Relaxed structures: amorphous SiO2/HfO2 with an oxide layer of 75% Ho and 25% W

Each slab has the added oxide between SiO2 below and HfO2 above. Learned potentials melted, quenched and relaxed it. DFT then relaxed only its middle, for up to 12 steps.

A slab (Hf24Ho6O111Si24W2), relaxed in r2SCAN:
167
Lattice="10.5 0 0 0 10.5 0 0 0 29" pbc="T T F"
O 4.412 6.795 5.061
O 7.144 5.593 5.163
O 6.762 8.245 5.201
O 9.366 8.758 5.21
O 7.743 0.365 5.395
O 1.712 7.989 5.392
O 9.973 4.476 5.644
O 1.966 5.513 5.597
Si 6.051 6.814 5.576
Si 2.872 6.86 5.782
Si 7.913 9.271 5.79
O 7.751 3.126 5.94
Si 8.308 4.665 5.966
Si 0.274 8.526 6.029
O 5.55 1.588 6.071
Si 7.18 1.645 6.27
Si 0.908 4.649 6.503
O 0.64 10.018 6.521
O 3.124 0.401 6.622
O 1.903 3.441 7.026
Si 4.538 0.977 7.189
O 5.881 6.712 7.188
O 10.245 7.582 7.229
O 8.402 5.485 7.364
O 3.268 7.054 7.36
O 7.734 9.245 7.439
Si 1.796 0.036 7.492
O 4.245 4.676 7.564
O 7.498 1.3 7.848
O 0.429 5.288 7.936
Si 4.544 6.226 7.946
Si 3.195 3.532 8.038
Si 9.655 6.299 8.014
O 5.365 10.351 8.039
O 4.045 2.17 8.147
O 1.057 1.199 8.386
Si 6.973 10.341 8.397
O 2.264 9.379 8.537
O 9.125 6.678 9.438
O 2.776 3.993 9.488
O 4.854 6.513 9.512
Si 0.641 1.247 9.969
O 7.111 10.381 10.001
Si 2.372 9.317 10.2
O 9.555 1.034 10.334
O 0.898 5.389 10.599
O 9.128 9.007 10.576
O 1.391 0.026 10.714
O 0.993 2.645 10.684
Si 8.612 7.495 10.678
O 3.839 9.579 10.743
Si 1.841 4.05 10.784
Si 5.648 6.401 10.938
Si 8.486 10.453 10.899
O 6.247 4.894 11.038
O 7.052 7.343 10.981
O 1.693 7.937 10.953
Si 0.829 6.673 11.539
O 8.188 3.111 11.793
O 9.676 6.951 11.845
O 5.512 2.562 11.975
Si 6.723 3.646 11.969
O 2.767 4.306 12.042
Ho 4.776 0.489 12.148
O 4.708 6.848 12.144
O 8.126 0.18 12.447
O 0.096 3.973 12.722
O 3.27 1.771 13.064
O 1.312 6.396 13.082
Ho 9.453 2.02 13.161
Ho 3.19 7.621 13.429
O 3.141 9.748 13.407
Ho 4.145 3.781 13.516
O 6.535 4.298 13.539
O 0.976 0.712 13.921
Si 2.608 0.656 14.015
Ho 9.266 7.374 14.009
O 5.449 0.298 14.25
O 7.637 2.074 14.338
W 0.696 4.599 14.262
O 0.264 8.725 14.299
O 7.592 8.409 14.542
Hf 7.364 10.341 14.638
O 4.639 5.865 14.839
Si 6.836 3.35 14.869
O 2.351 4.346 14.861
O 9.295 0.372 14.975
Si 0.223 10.16 14.999
O 10.336 3.166 15.085
O 10.106 5.757 15.132
O 5.333 2.923 15.363
O 3.004 0.977 15.547
O 2.983 7.714 15.649
O 7.691 4.072 16.035
Hf 4.91 1.041 16.302
W 4.215 6.665 16.371
O 0.885 10.13 16.44
O 6.744 0.159 16.505
O 5.479 7.82 16.855
Hf 9.787 3.58 17.034
O 0.866 2.417 17.572
O 0.58 5.051 17.597
O 3.306 5.59 17.585
O 4.032 10.16 17.606
Hf 2.037 0.597 17.732
O 3.38 2.256 17.833
O 5.907 2.084 17.924
O 5.824 5.516 17.857
O 8.455 9.215 17.922
O 8.511 2.359 17.976
Hf 6.97 3.863 18.103
Ho 7.4 7.248 18.123
Hf 2.17 3.915 18.277
O 8.635 5.01 18.312
Hf 7.656 0.539 18.442
O 1.047 10.247 19.18
O 3.6 7.57 19.391
Hf 10.318 5.82 19.482
Hf 4.623 5.912 19.535
Hf 9.913 9.131 19.495
Hf 4.426 9.373 19.529
Hf 4.619 2.16 19.552
O 8.922 7.284 19.578
O 3.702 4.018 19.669
O 6.079 0.271 19.76
O 6.126 7.409 19.839
O 8.873 0.253 19.91
O 3.434 0.546 19.915
O 6.272 3.787 19.936
O 1.05 4.143 19.91
O 0.903 7.399 19.872
O 5.041 2.158 21.576
O 10.295 2.157 21.552
O 5.04 5.657 21.575
O 10.293 5.656 21.552
O 5.04 9.157 21.576
O 10.293 9.156 21.552
O 2.323 2.15 21.761
O 7.568 2.159 21.759
O 2.321 5.652 21.758
O 7.567 5.657 21.76
O 2.322 9.153 21.761
O 7.565 9.158 21.762
Hf 1.208 0.402 22.04
Hf 1.208 3.901 22.037
Hf 1.207 7.402 22.037
Hf 6.452 0.408 22.057
Hf 6.452 3.907 22.058
Hf 6.452 7.406 22.057
Hf 9.045 2.156 23.14
Hf 9.045 5.655 23.139
Hf 9.044 9.156 23.139
Hf 3.788 2.151 23.159
Hf 3.787 5.651 23.157
Hf 3.788 9.151 23.159
O 5.083 0.405 23.531
O 10.335 0.406 23.507
O 5.083 3.905 23.533
O 10.338 3.903 23.508
O 5.083 7.403 23.532
O 10.337 7.407 23.506
O 2.639 0.401 23.58
O 7.897 0.409 23.574
O 2.64 3.901 23.575
O 7.898 3.908 23.576
O 2.64 7.401 23.575
O 7.898 7.406 23.574

A slab (Hf24Ho6O111Si24W2), relaxed in r2SCAN:
167
Lattice="10.5 0 0 0 10.5 0 0 0 30" pbc="T T F"
O 4.008 6.889 5.467
O 0.987 2.714 5.605
O 1.86 5.415 5.593
O 1.375 8.033 5.651
O 0.278 0.039 5.797
O 5.607 4.732 5.837
O 6.736 7.254 5.851
O 9.162 8.438 6.005
Si 2.464 6.873 6.063
O 5.872 1.86 6.188
Si 0.933 4.253 6.226
Si 5.41 6.345 6.161
O 9.908 4.815 6.332
Si 0.179 8.973 6.304
Si 1.073 1.298 6.456
O 6.916 9.828 6.45
Si 7.649 8.38 6.642
O 2.594 0.757 6.678
Si 6.163 3.413 6.654
O 7.766 3.491 6.673
Si 6.219 0.589 7.185
Si 8.824 4.387 7.472
O 2.664 7.051 7.683
O 1.383 4.031 7.756
O 5.21 6.527 7.759
O 4.829 0.07 7.881
O 0.377 8.959 7.902
O 0.527 1.597 7.986
Si 3.307 0.58 8.133
O 5.564 3.476 8.155
O 8.032 5.595 8.152
O 7.292 1.156 8.297
O 7.77 8.082 8.253
Si 3.836 6.4 8.61
Si 0.557 3.048 8.735
O 9.531 3.603 8.713
O 3.46 4.846 8.733
O 3.392 2.081 8.755
Si 4.21 3.451 9.019
O 2.446 10.055 9.095
Si 7.936 6.811 9.201
Si 1.058 9.294 9.33
Si 7.141 1.127 9.981
O 4.129 7.111 10.04
O 1.287 7.857 10.038
O 9.247 6.986 10.117
O 1.143 2.906 10.252
O 6.728 6.598 10.257
O 0.79 5.372 10.352
O 0.209 10.158 10.378
O 8.171 10.437 10.46
O 7.637 2.564 10.554
O 4.605 3.442 10.566
O 5.738 0.777 10.719
Si 0.234 6.855 10.713
Si 5.382 6.928 11.066
Si 1.202 4.141 11.29
Si 9.473 10.309 11.404
Si 4.262 4.224 11.893
O 2.64 4.495 12.004
O 4.982 5.65 12.001
O 5.59 8.114 12.12
O 0.258 6.936 12.309
O 9.623 1.137 12.356
Ho 8.387 2.902 12.409
O 0.21 3.912 12.546
O 9.311 9.144 12.534
Ho 5.28 0.967 12.803
O 2.438 8.953 12.769
O 4.789 3.244 13.051
O 7.245 1.471 13.521
Ho 2.106 6.861 13.528
O 8.707 4.993 13.579
O 3.043 1.206 13.689
Si 5.755 8.441 13.737
Ho 9.001 7.257 13.85
Si 10.228 4.595 14.019
O 7.277 8.839 14.04
O 4.742 9.65 14.03
Ho 8.756 0.082 14.198
W 2.361 10.063 14.181
O 0.651 10.357 14.348
O 5.453 7.032 14.525
O 0.432 5.917 14.575
O 3.384 5.376 14.655
Hf 4.035 3.26 14.955
O 10.461 3.323 14.989
O 2.273 8.191 15.186
O 5.04 1.723 15.494
Si 4.642 6.023 15.492
O 5.368 4.582 15.86
O 8.745 7.645 15.97
O 9.392 1.109 16.127
O 2.843 10.38 16.082
O 8.338 3.901 16.281
W 9.686 2.764 16.69
O 3.032 2.868 16.653
O 4.181 6.887 16.8
Hf 4.049 1.108 17.177
Hf 2.601 8.569 17.166
O 0.678 3.132 17.674
Ho 6.729 3.755 17.718
Hf 8.166 7.297 17.77
O 5.827 1.663 18.006
O 6.718 5.896 17.971
O 0.821 8.829 17.957
O 8.68 2.497 18.313
O 3.836 9.866 18.277
Hf 2.645 3.643 18.5
O 9.405 5.921 18.485
O 6.291 8.32 18.541
O 4.431 4.617 18.661
Hf 4.95 6.58 18.758
O 3.117 7.528 18.968
O 3.52 1.994 19.157
O 8.617 8.592 19.359
O 1.714 5.03 19.49
Hf 0.117 9.122 19.792
Hf 5.501 1.705 19.922
Hf 10.436 5.438 20.036
O 7.23 0.51 20.094
O 6.802 3.155 20.098
Hf 3.514 9.071 20.202
Hf 8.704 2.002 20.252
Hf 6.881 9.041 20.292
O 1.84 9.896 20.344
O 9.892 0.383 20.579
O 9.923 3.607 20.713
O 0.062 7.316 20.739
O 5.196 7.514 20.663
O 4.99 10.387 20.744
O 3.523 1.958 22.374
O 8.774 1.962 22.362
O 3.523 5.458 22.374
O 8.777 5.464 22.359
O 3.519 8.966 22.374
O 8.773 8.972 22.36
O 0.805 1.963 22.565
O 6.051 1.96 22.568
O 0.806 5.46 22.561
O 6.051 5.463 22.56
O 0.802 8.964 22.567
O 6.049 8.963 22.561
Hf 10.189 0.214 22.847
Hf 10.191 3.711 22.845
Hf 10.192 7.212 22.843
Hf 4.935 0.211 22.857
Hf 4.938 3.711 22.854
Hf 4.937 7.212 22.855
Hf 7.527 5.463 23.944
Hf 7.526 8.963 23.946
Hf 2.275 1.959 23.96
Hf 7.529 1.961 23.95
Hf 2.274 5.457 23.958
Hf 2.273 8.961 23.96
O 3.571 0.21 24.335
O 8.822 0.214 24.323
O 3.571 3.707 24.33
O 8.822 3.713 24.316
O 3.572 7.21 24.33
O 8.824 7.215 24.312
O 1.127 0.213 24.381
O 6.381 0.21 24.379
O 1.127 3.712 24.381
O 6.382 3.715 24.375
O 1.129 7.209 24.376
O 6.383 7.214 24.374

A slab (Hf24Ho6O111Si24W2), relaxed in r2SCAN:
167
Lattice="10.5 0 0 0 10.5 0 0 0 30" pbc="T T F"
O 7.545 0.778 5.466
O 10.329 0.141 5.582
O 1.851 8.677 5.694
O 4.796 1.503 5.81
O 2.401 5.958 5.912
O 2.276 0.732 5.96
O 6.737 3.185 5.978
Si 8.825 0.057 6.195
Si 6.364 1.635 6.223
O 4.416 7.71 6.195
O 8.548 8.969 6.19
Si 2.773 7.508 6.348
Si 1.202 10.078 6.288
O 6.147 5.694 6.39
O 2.776 3.269 6.47
Si 3.366 1.736 6.577
O 0.393 4.509 6.926
Si 2.027 4.667 6.88
Si 6.69 4.343 7.091
O 9.346 6.672 7.131
Si 5.548 6.995 7.152
Si 8.456 7.984 7.456
O 8.212 4.478 7.634
O 8.913 0.657 7.727
Si 9.656 5.201 7.742
O 6.854 7.806 7.664
O 6.475 1.238 7.806
O 2.497 7.604 7.947
O 0.888 9.844 7.878
O 3.584 1.217 8.093
O 5.593 3.934 8.233
O 2.55 5.073 8.368
O 4.798 6.534 8.512
Si 7.773 1.135 8.789
O 9.142 8.653 8.76
Si 3.217 6.475 8.858
Si 0.05 9.358 9.18
O 10.115 5.268 9.289
O 8.276 2.538 9.425
Si 3.947 1.159 9.652
Si 5.344 3.648 9.81
O 0.841 8.097 9.875
O 5.295 2.023 9.978
O 7.489 0.165 10.052
O 4.168 10.157 10.205
O 3.935 4.113 10.423
O 10.339 10.396 10.436
O 3.154 6.608 10.476
O 2.782 1.775 10.573
O 1.221 3.703 10.568
O 6.63 4.253 10.597
Si 0.01 4.712 10.727
Si 7.911 3.284 10.832
Si 2.681 3.293 11.139
O 9.186 4.077 11.403
Si 0.693 7.538 11.383
Si 7.314 0.563 11.632
O 0.502 5.964 11.614
Si 4.507 9.864 11.771
O 7.456 2.142 11.851
O 4.643 8.271 11.926
Si 3.431 7.204 11.977
O 9.918 8.296 12.021
Si 9.985 9.909 11.967
O 2.005 7.98 12.219
O 5.925 10.493 12.158
O 8.55 10.419 12.484
O 2.726 3.503 12.7
O 3.362 10.423 12.773
O 0.591 10.372 13.07
O 3.712 6.371 13.329
Si 2.117 10.314 13.795
O 9.253 2.389 13.953
Ho 2.383 4.881 14.222
O 6.267 1.71 14.257
O 0.2 4.903 14.314
O 1.882 1.108 14.717
O 2.29 9.001 14.759
O 5.887 9.475 14.872
W 9.519 3.763 15.025
Ho 10.071 0.654 15.218
Ho 4.402 7.831 15.395
W 6.162 0.621 15.562
O 7.993 4.531 15.58
O 9.949 8.974 15.732
O 2.879 3.773 16.001
O 2.782 6.456 16.116
O 7.94 0.522 16.171
O 6.229 6.988 16.217
O 10.337 2.859 16.308
O 4.647 1.149 16.381
Hf 1.207 8.277 16.476
Ho 7.832 8.523 16.632
Ho 2.617 1.722 16.711
O 0.8 0.441 17.008
O 0.231 6.614 16.984
O 3.482 8.834 17.213
Ho 6.847 5.226 17.357
Hf 2.946 5.005 17.544
O 6.199 9.736 17.616
O 6.515 2.761 18.317
O 8.583 4.386 18.349
O 4.833 5.036 18.319
O 1.217 4.552 18.431
O 8.201 6.987 18.351
O 1.005 8.84 18.402
O 8.694 9.595 18.428
O 3.205 2.909 18.534
Hf 10.019 5.693 18.567
Hf 10.492 0.204 18.808
Hf 4.531 9.246 18.82
Hf 7.087 0.552 18.967
O 8.951 1.549 19.099
O 4.891 0.733 19.275
O 2.887 6.613 19.442
O 5.529 7.567 19.37
O 1.254 1.426 19.649
Hf 5.053 2.72 19.698
Hf 8.205 3.205 19.95
Hf 1.606 3.272 19.986
Hf 8.567 8.281 19.958
Hf 4.769 5.986 20.116
O 10.249 6.923 20.112
Hf 1.586 7.994 20.093
O 10.172 4.065 20.439
O 6.458 4.561 20.432
O 3.115 9.299 20.373
O 7.012 9.577 20.41
O 10.238 9.475 20.512
O 6.776 1.843 20.562
O 3.402 4.252 20.57
O 1.461 3.006 22.136
O 4.962 3.006 22.133
O 8.464 3.008 22.131
O 1.454 8.257 22.128
O 4.963 8.256 22.128
O 8.473 8.258 22.128
O 1.461 0.285 22.323
O 4.962 0.281 22.324
O 8.464 0.284 22.32
O 1.459 5.532 22.324
O 4.96 5.531 22.325
O 8.461 5.534 22.32
Hf 3.208 4.417 22.618
Hf 6.712 4.418 22.615
Hf 10.209 4.415 22.616
Hf 3.209 9.67 22.612
Hf 6.715 9.669 22.61
Hf 10.212 9.665 22.613
Hf 1.461 1.751 23.718
Hf 4.962 1.753 23.715
Hf 8.464 1.751 23.713
Hf 1.458 7.005 23.712
Hf 4.962 7.003 23.712
Hf 8.463 7.003 23.711
O 3.211 0.605 24.139
O 6.713 0.604 24.138
O 10.212 0.6 24.141
O 3.212 3.046 24.091
O 6.713 3.046 24.086
O 10.207 3.043 24.09
O 3.21 5.857 24.14
O 6.712 5.856 24.139
O 10.209 5.852 24.14
O 3.208 8.297 24.08
O 6.714 8.296 24.08
O 10.212 8.295 24.091

A slab (Hf24Ho6O111Si24W2), relaxed in r2SCAN:
167
Lattice="10.5 0 0 0 10.5 0 0 0 30" pbc="T T F"
O 3.939 5.173 5.487
O 6.318 6.711 5.465
O 8.316 8.392 5.643
O 1.421 1.264 5.718
O 9.181 1.003 5.785
O 1.202 4.577 5.783
O 3.978 0.631 5.919
O 0.269 9.429 5.919
O 8.992 4.563 5.981
O 10.44 6.802 5.991
O 5.67 9.144 5.951
O 6.534 1.057 6.143
Si 5.37 5.598 6.156
Si 6.825 8.054 6.226
Si 0.126 0.5 6.302
O 6.305 4.277 6.313
Si 9.786 8.22 6.349
Si 2.709 4.539 6.375
Si 10.389 5.257 6.464
Si 5.329 0.082 6.594
Si 2.78 1.459 6.588
O 3.137 3.019 6.672
Si 7.97 1.132 6.866
Si 7.769 4.099 6.971
O 8.038 2.604 7.501
O 4.993 6.322 7.557
O 2.613 5.385 7.759
O 0.086 0.824 7.914
O 7.034 8.044 7.855
O 9.595 8.329 7.965
O 8.042 10.459 7.978
O 2.591 0.856 8.088
O 10.423 5.112 8.098
O 5.168 0.045 8.217
O 7.86 4.992 8.321
Si 8.206 8.943 8.543
Si 3.793 6.082 8.6
Si 1.27 0.757 9.015
Si 9.235 4.966 9.19
O 3.37 7.449 9.308
O 4.286 4.854 9.607
Si 4.927 0.53 9.745
O 4.485 2.11 9.884
O 1.03 9.939 9.92
O 1.276 2.034 9.995
O 8.159 9.186 10.118
O 9.161 6.252 10.187
O 9.415 3.742 10.259
O 3.868 9.924 10.284
O 8.535 1.358 10.373
Si 4.957 3.612 10.393
Si 3.787 8.32 10.628
O 6.196 0.327 10.743
O 6.517 3.663 10.708
Si 7.764 0.046 10.902
Si 8.985 2.597 11.303
O 4.968 7.645 11.4
O 2.382 8.369 11.534
Si 1.414 9.676 11.468
Si 1.336 2.04 11.61
Si 9.018 6.325 11.817
O 4.555 3.849 12.018
O 1.954 0.593 12.086
O 2.06 3.358 12.094
O 10.31 2.094 12.171
O 8.466 7.79 12.237
O 7.714 5.492 12.322
O 0.213 9.096 12.37
O 8.362 10.375 12.43
O 10.382 6.025 12.562
O 8.064 2.741 12.67
Hf 6.563 4.079 12.798
Si 9.158 9.021 12.934
Si 3.241 3.941 13.059
O 3.026 5.501 13.34
Ho 1.549 7.067 13.43
Ho 5.181 7.11 13.473
O 6.442 8.89 13.806
O 3.404 8.159 13.99
O 3.534 2.886 14.193
O 5.767 5.127 14.349
Ho 9.084 1.415 14.414
O 9.297 9.054 14.501
O 0.667 0.697 14.797
O 6.857 0.862 14.769
W 6.152 9.833 15.283
Ho 2.642 1.376 15.405
O 1.239 7.971 15.406
O 4.388 10.253 15.505
O 5.313 7.633 15.738
O 8.621 3.004 15.865
Hf 3.244 8.363 15.953
Hf 0.129 9.6 15.998
O 9.046 0.37 16.259
Hf 5.237 5.834 16.633
O 3.253 6.426 16.606
O 2.151 2.831 16.769
O 2.068 10.037 16.811
O 6.503 4.226 16.889
O 6.915 9.393 16.867
W 7.862 3.208 17.46
O 6.822 1.625 17.719
O 9.778 9.091 17.89
Hf 8.224 0.001 18.058
O 3.939 8.578 18.082
O 8.939 4.506 18.196
O 4.141 4.682 18.185
O 4.16 1.408 18.257
O 9.184 1.813 18.357
Hf 2.832 3.078 18.516
O 6.013 6.425 18.45
Ho 2.668 6.514 18.703
O 0.555 6.714 18.7
Hf 2.898 10.229 18.748
O 1.705 1.404 19.243
O 1.585 4.45 19.308
O 6.7 3.341 19.522
O 6.749 10.267 19.521
Hf 5.632 1.503 19.637
Ho 5.507 8.408 19.63
O 1.743 8.882 19.622
Hf 10.201 5.093 19.666
Hf 10.374 8.351 19.692
Hf 5.421 4.863 19.787
Hf 10.38 1.545 19.903
O 9.461 10.26 20.191
O 4.209 3.185 20.292
O 4.183 6.62 20.322
O 4.233 10.261 20.283
O 9.605 3.272 20.417
O 9.211 6.762 20.36
O 0.133 4.98 21.948
O 0.135 8.477 21.949
O 0.132 1.47 21.95
O 5.383 1.471 21.952
O 5.383 4.976 21.952
O 5.384 8.477 21.952
O 2.856 1.48 22.145
O 8.105 1.481 22.145
O 2.856 4.98 22.146
O 8.104 4.98 22.144
O 2.856 8.479 22.145
O 8.107 8.478 22.145
Hf 3.97 3.23 22.438
Hf 9.219 3.231 22.435
Hf 3.971 6.731 22.435
Hf 9.221 6.73 22.433
Hf 3.971 10.23 22.435
Hf 9.221 10.23 22.433
Hf 1.385 1.477 23.534
Hf 6.635 1.477 23.536
Hf 1.384 4.979 23.534
Hf 6.636 4.979 23.536
Hf 1.385 8.478 23.534
Hf 6.637 8.478 23.535
O 0.092 3.231 23.904
O 5.342 3.229 23.91
O 0.092 6.731 23.906
O 5.342 6.733 23.908
O 0.092 10.229 23.906
O 5.343 10.23 23.908
O 2.533 3.229 23.962
O 7.783 3.231 23.962
O 2.533 6.729 23.959
O 7.784 6.727 23.96
O 2.533 10.229 23.959
O 7.784 10.229 23.958

A slab (Hf24Ho6O111Si24W2), relaxed in r2SCAN:
167
Lattice="10.5 0 0 0 10.5 0 0 0 30" pbc="T T F"
O 1.486 5.811 5.359
O 2.027 2.975 5.615
O 1.448 0.438 5.652
O 0.643 8.482 5.715
O 9.312 0.175 6.033
O 3.98 1.221 6.03
O 10.128 4.132 6.112
Si 1.259 4.335 6.072
O 6.756 0.891 6.196
Si 2.407 1.551 6.348
Si 1.515 7.2 6.268
O 5.111 9.277 6.276
Si 0.287 9.986 6.275
O 3.102 7.544 6.482
Si 5.26 0.381 6.601
Si 8.188 0.898 7.008
Si 4.492 8.036 7.16
O 8.543 2.497 7.334
O 7.865 5.227 7.288
Si 9.067 4.085 7.367
O 5.612 6.841 7.355
O 1.867 4.511 7.575
O 0.76 6.857 7.674
O 0.387 9.993 7.898
O 2.063 1.444 7.979
O 5.217 0.581 8.201
Si 6.961 6.324 8.154
O 8.077 10.421 8.353
Si 0.943 5.465 8.495
O 10.018 4.666 8.618
O 7.754 7.709 8.587
O 4.125 8.691 8.616
Si 0.948 0.635 8.899
Si 7.771 9.16 9.308
Si 4.861 9.972 9.309
O 6.592 5.368 9.428
O 10.367 1.708 9.524
O 1.786 5.888 9.847
O 8.025 3.03 9.891
O 6.251 9.321 9.915
O 1.522 10.301 10.084
O 8.925 9.076 10.439
Si 6.885 4.105 10.451
Si 9.417 2.516 10.588
O 4.01 10.479 10.6
O 4.351 6.644 10.696
O 5.612 3.3 10.946
Si 2.768 6.656 10.912
O 9.664 6.533 11.056
O 10.123 3.873 11.168
O 2.383 8.228 11.196
Si 2.546 9.835 11.202
Si 9.236 8.01 11.629
O 7.683 4.86 11.68
Si 9.289 5.122 11.791
O 6.663 0.546 11.947
O 9.134 1.609 11.92
Ho 4.931 1.694 12.177
Ho 5.627 7.464 12.177
O 2.555 5.918 12.399
O 7.804 7.768 12.427
O 2.248 0.194 12.497
Si 7.892 0.997 12.848
O 10.293 8.513 12.754
O 4.559 9.115 13.04
O 3.737 3.442 13.119
Si 3.604 5.065 13.341
O 9.653 5.226 13.345
O 4.965 5.913 13.64
O 8.634 10.389 13.743
O 7.159 2.148 13.836
Ho 0.51 0.023 13.912
Si 3.833 9.838 14.294
O 4.034 0.976 14.36
Ho 8.753 8.108 14.436
O 2.357 9.241 14.645
O 2.755 4.965 14.736
Si 9.364 5.328 14.944
Ho 1.815 7.089 14.917
Hf 3.207 2.866 15.098
O 7.818 5.834 15.143
O 1.346 1.782 15.238
O 10.265 6.63 15.329
O 10.179 9.344 15.543
O 9.871 3.991 15.63
O 4.806 9.253 15.567
O 5.115 3.296 15.669
Hf 7.01 2.192 15.823
O 8.995 1.499 16.113
Ho 5.935 5.34 16.139
O 7.561 8.693 16.122
O 6.48 0.474 16.553
O 2.926 7.07 16.642
Hf 0.352 2.734 16.753
O 2.276 3.621 16.85
Hf 8.915 10.123 16.842
W 5.88 9.131 17.017
O 7.269 3.813 17.08
O 5.613 7.317 17.286
O 4.543 9.492 18.241
O 9.872 4.791 18.341
O 10.199 9.664 18.258
O 1.728 1.743 18.43
O 9.753 2.224 18.431
O 4.631 5.034 18.415
Hf 3.408 7.17 18.481
O 7.48 9.569 18.47
O 4.262 1.937 18.581
Hf 2.989 3.585 18.779
Hf 8.283 3.592 18.876
O 7.401 1.632 18.985
Hf 2.967 0.187 19.073
O 2.122 5.742 19.084
O 2.185 8.636 19.152
O 7.005 5.96 19.457
Si 7.717 0.144 19.68
Hf 0.324 5.312 19.983
Hf 0.312 8.995 19.981
Hf 0.36 1.916 20.093
W 5.506 5.296 20.104
Hf 5.573 1.833 20.176
O 1.525 3.549 20.18
O 6.633 3.652 20.239
O 9.203 0.116 20.442
O 1.381 0.194 20.418
O 4.443 6.824 20.401
O 10.051 7.154 20.36
O 4.026 0.434 20.62
O 9.465 3.631 20.611
O 4.217 3.725 20.555
O 6.566 0.162 20.75
O 0.135 1.907 22.214
O 5.388 1.898 22.226
O 0.137 5.405 22.217
O 5.392 5.401 22.223
O 0.139 8.902 22.218
O 5.392 8.893 22.229
O 2.861 1.893 22.41
O 8.108 1.908 22.418
O 2.862 5.393 22.412
O 8.11 5.41 22.422
O 2.866 8.892 22.417
O 8.11 8.905 22.421
Hf 3.978 0.144 22.708
Hf 9.223 0.157 22.701
Hf 3.978 3.645 22.703
Hf 9.223 3.657 22.702
Hf 3.98 7.141 22.707
Hf 9.225 7.157 22.706
Hf 1.388 1.895 23.798
Hf 6.639 1.903 23.811
Hf 1.389 5.393 23.801
Hf 6.639 5.403 23.813
Hf 1.39 8.894 23.802
Hf 6.641 8.9 23.816
O 2.533 0.143 24.225
O 5.342 0.15 24.187
O 0.092 0.157 24.172
O 7.785 0.154 24.23
O 2.537 3.642 24.224
O 0.096 3.653 24.174
O 5.345 3.652 24.18
O 7.788 3.654 24.233
O 2.534 7.14 24.225
O 5.342 7.145 24.188
O 0.094 7.151 24.18
O 7.787 7.157 24.239
